Relaxed crystal structures

W2MoS6 (Cmcm), relaxed in r2SCAN+D4:
{"group": "Cmcm", "cell": {"a": 9.521, "b": 5.498, "c": 12.522}, "sites": [["Mo", "4c", 0, 0.3334, 0.25], ["W", "8g", 0.3333, 0.3334, 0.25], ["S", "8f", 0, 0.6676, 0.1257], ["S", "16h", 0.3329, 0.6663, 0.1257]]}

WS (R-3m), relaxed in r2SCAN+D4:
{"group": "R-3m", "cell": {"a": 3.042, "c": 26.229}, "sites": [["W", "6c", 0, 0, 0.1226], ["S", "6c", 0, 0, 0.3954]]}

WS (P63/m), relaxed in r2SCAN+D4:
{"group": "P6_3/m", "cell": {"a": 8.191, "c": 4.324}, "sites": [["W", "6h", 0.1572, 0.2154, 0.25], ["S", "6h", 0.3928, 0.1049, 0.25]]}

MoS (P63/m), relaxed in r2SCAN+D4:
{"group": "P6_3/m", "cell": {"a": 8.112, "c": 4.324}, "sites": [["Mo", "6h", 0.1596, 0.2172, 0.25], ["S", "6h", 0.3918, 0.1022, 0.25]]}

WS2 (P31m), relaxed in r2SCAN+D4:
{"group": "P31m", "cell": {"a": 5.621, "c": 6.138}, "sites": [["W", "3c", 0.3832, 0, 0.5], ["S", "1a", 0, 0, 0.695], ["S", "2b", "1/3", "2/3", 0.7651], ["S", "3c", 0.6831, 0, 0.2476]]}

WS2 (R3m), relaxed in r2SCAN+D4:
{"group": "R3m", "cell": {"a": 3.173, "c": 18.813}, "sites": [["W", "3a", 0, 0, 0], ["S", "3a", 0, 0, 0.2504], ["S", "3a", 0, 0, 0.4162]]}
